Relaxed structures from a DFT study of gaseous WCl(NH2); name: amidochlorotungsten

They can include metastable forms and fragments. An ion may have rearranged or come apart. Learned potentials proposed many of the starting structures.

The neutral form of WCl(NH2) (1 Cl, 2 H, 1 N and 1 W atoms, quintet), relaxed in ωB97X-D3(BJ):
5
pbc="F F F"
W 0.825 0.24 -0.646
Cl 2.907 -0.76 -0.605
N -0.922 0.231 0.202
H -1.662 -0.426 -0.015
H -1.148 0.715 1.063

The cation of WCl(NH2) (1 Cl, 2 H, 1 N and 1 W atoms, charge +1, quartet), relaxed in ωB97X-D3(BJ):
5
pbc="F F F"
W 1.022 0.425 -0.082
Cl 2.537 -0.952 -0.852
N -0.806 0.192 0.234
H -1.388 -0.63 0.095
H -1.366 0.965 0.604

The anion of WCl(NH2) (1 Cl, 2 H, 1 N and 1 W atoms, charge -1, quartet), relaxed in ωB97X-D3(BJ):
5
pbc="F F F"
W 0.896 -0.195 -0.213
Cl 3.165 -0.69 -0.748
N -0.983 0.214 0.232
H -1.783 -0.345 -0.037
H -1.295 1.016 0.766
